Relaxed structures from a DFT study of the gas-phase silylation Ta(N(CH3)2)5 + SiH4 → Ta(N(CH3)2)4(SiH3) + HN(CH3)2

They can include metastable forms and fragments. Learned potentials proposed many of the starting structures.

A free molecule (10 C, 30 H, 5 N and 1 Ta atoms, singlet), relaxed in ωB97X-D3(BJ):
46
pbc="F F F"
Ta 0.033 0.024 -0.022
C 0.487 -2.328 1.961
H -0.033 -3.296 1.81
H -0.173 -1.682 2.559
H 1.394 -2.539 2.562
N 0.817 -1.694 0.704
C 1.761 -2.48 -0.064
H 2.726 -2.573 0.474
H 1.396 -3.508 -0.262
H 1.962 -2.011 -1.038
C 1.561 0.753 2.443
H 1.623 0.019 3.27
H 2.314 0.471 1.693
H 1.846 1.74 2.856
N 0.232 0.798 1.855
C -0.752 1.165 2.85
H -0.696 0.501 3.737
H -1.765 1.088 2.436
H -0.602 2.2 3.216
C -1.107 -0.401 -2.754
H -0.843 0.665 -2.7
H -0.653 -0.817 -3.674
H -2.207 -0.467 -2.868
N -0.641 -1.114 -1.575
C -0.997 -2.514 -1.653
H -0.473 -3.027 -2.484
H -2.084 -2.643 -1.834
H -0.75 -3.028 -0.716
C -1.866 2.398 0.133
H -2.326 2.881 -0.752
H -0.876 2.849 0.286
H -2.489 2.663 1.01
N -1.759 0.966 -0.06
C -3.056 0.342 -0.199
H -2.949 -0.731 -0.415
H -3.643 0.801 -1.019
H -3.661 0.443 0.726
C 2.083 0.671 -2.192
H 1.928 1.408 -3.003
H 1.693 -0.296 -2.534
H 3.174 0.571 -2.036
N 1.417 1.093 -0.97
C 1.889 2.395 -0.528
H 1.676 3.174 -1.285
H 2.983 2.384 -0.358
H 1.403 2.686 0.412

A free molecule (8 C, 27 H, 4 N, 1 Si and 1 Ta atoms, singlet), relaxed in ωB97X-D3(BJ):
41
pbc="F F F"
Ta -0.12 0.037 0.03
C -2.599 -1.225 -1.696
H -3.296 -0.729 -1.011
H -2.827 -0.875 -2.722
H -2.816 -2.311 -1.667
N -1.222 -0.958 -1.345
C -0.332 -1.65 -2.275
H 0.727 -1.462 -2.033
H -0.488 -2.745 -2.242
H -0.498 -1.313 -3.315
C 0.233 1.673 -2.528
H -0.804 1.326 -2.623
H 0.231 2.778 -2.582
H 0.811 1.298 -3.395
N 0.809 1.217 -1.273
C 2.185 1.654 -1.111
H 2.832 1.249 -1.913
H 2.263 2.757 -1.146
H 2.585 1.323 -0.142
C 2.112 -1.608 1.27
H 2.754 -2.278 0.667
H 2.153 -1.962 2.318
H 2.545 -0.597 1.244
N 0.748 -1.594 0.77
C 0.133 -2.91 0.823
H 0.09 -3.284 1.864
H 0.708 -3.646 0.229
H -0.893 -2.871 0.433
C 0.376 0.694 2.993
H 1.257 1.043 3.564
H 0.351 -0.403 3.028
H -0.526 1.075 3.51
N 0.438 1.167 1.618
C 0.441 2.623 1.599
H -0.459 3.035 2.095
H 1.326 3.015 2.136
H 0.465 3 0.568
Si -2.509 0.748 0.911
H -3.342 -0.415 1.364
H -2.484 1.671 2.089
H -3.358 1.454 -0.102

The products' complex (10 C, 34 H, 5 N, 1 Si and 1 Ta atoms, singlet), relaxed in ωB97X-D3(BJ):
51
pbc="F F F"
Ta 0.085 0.165 -0.151
C -1.754 -0.239 2.672
H -2.628 0.304 2.291
H -2.077 -0.87 3.519
H -1.02 0.495 3.016
N -1.184 -1.055 1.585
C -2.198 -2.009 1.105
H -3.054 -1.441 0.72
H -1.795 -2.611 0.284
H -2.547 -2.67 1.918
C 1.424 0.853 2.581
H 0.906 1.163 3.511
H 2.451 1.262 2.645
H 1.499 -0.243 2.577
N 0.749 1.334 1.389
C 0.563 2.773 1.476
H 1.522 3.286 1.684
H -0.141 3.042 2.287
H 0.152 3.174 0.541
C 0.407 1.62 -2.824
H 0.14 2.682 -2.974
H -0.492 1.02 -3
H 1.171 1.356 -3.579
N 0.914 1.41 -1.472
C 2.066 2.27 -1.249
H 2.47 2.137 -0.24
H 1.804 3.336 -1.379
H 2.866 2.037 -1.977
C 1.208 -2.767 0.408
H 0.159 -3.046 0.242
H 1.515 -3.136 1.409
H 1.809 -3.33 -0.333
N 1.397 -1.343 0.26
C 2.81 -1.008 0.242
H 2.958 0.077 0.163
H 3.324 -1.345 1.164
H 3.328 -1.48 -0.617
C 0.061 -1.671 -2.519
H 1.112 -1.553 -2.224
H -0.04 -1.296 -3.556
H -0.171 -2.754 -2.541
N -0.83 -0.954 -1.612
C -2.188 -1.088 -2.096
H -2.912 -0.615 -1.423
H -2.474 -2.154 -2.203
H -2.311 -0.625 -3.096
Si -2.252 1.518 -0.13
H -3.523 0.772 0.178
H -2.544 2.134 -1.469
H -0.41 -1.586 1.972
H -2.328 2.672 0.827
